Relaxed structures: Fm-3m Rh2P(100) on P21/m HfTe3(001)

3 cells of Rh2P(100) on 2 of HfTe3(001), with [011] along [010]; the film is strained by +1.2% and +1.1% in the plane and −0.2% along its normal. The learned potential PET-MAD placed the film on the substrate, for up to three pairs of terminations. DFT then relaxed up to 6 Å on each side of the interface, with the rest of the substrate held and the rest of the film rigid, and the same atoms of each slab alone.

The strained slab of Fm-3m Rh2P(100) alone (15 P and 30 Rh atoms), relaxed in r2SCAN+rVV10:
45
Lattice="3.9303 0 0 0 11.8032 0 0 0 25.6" pbc="T T F"
Rh 2.064 1.091 6.795
Rh 0.099 3.057 6.785
Rh 2.065 5.026 6.795
Rh 0.1 6.991 6.786
Rh 2.065 8.96 6.795
Rh 0.099 10.926 6.785
P 0.099 1.088 8.031
P 0.099 5.022 8.031
P 0.099 8.957 8.031
Rh 2.064 1.086 9.436
Rh 0.098 3.054 9.436
Rh 2.064 5.021 9.436
Rh 0.098 6.988 9.436
Rh 2.064 8.955 9.436
Rh 0.098 10.922 9.436
P 2.063 3.053 10.793
P 2.063 6.987 10.792
P 2.063 10.922 10.793
Rh 2.063 1.085 12.149
Rh 0.098 3.052 12.149
Rh 2.063 5.02 12.149
Rh 0.098 6.987 12.149
Rh 2.063 8.954 12.149
Rh 0.098 10.921 12.149
P 0.098 1.085 13.52
P 0.098 5.02 13.52
P 0.098 8.954 13.52
Rh 2.063 1.084 14.877
Rh 0.098 3.051 14.877
Rh 2.063 5.018 14.877
Rh 0.098 6.986 14.877
Rh 2.063 8.952 14.877
Rh 0.098 10.92 14.877
P 2.064 3.053 16.224
P 2.064 6.987 16.224
P 2.064 10.921 16.224
Rh 2.066 1.085 17.611
Rh 0.101 3.053 17.613
Rh 2.066 5.02 17.611
Rh 0.101 6.988 17.613
Rh 2.066 8.954 17.611
Rh 0.101 10.922 17.613
P 0.101 1.086 18.789
P 0.101 5.021 18.789
P 0.101 8.955 18.789
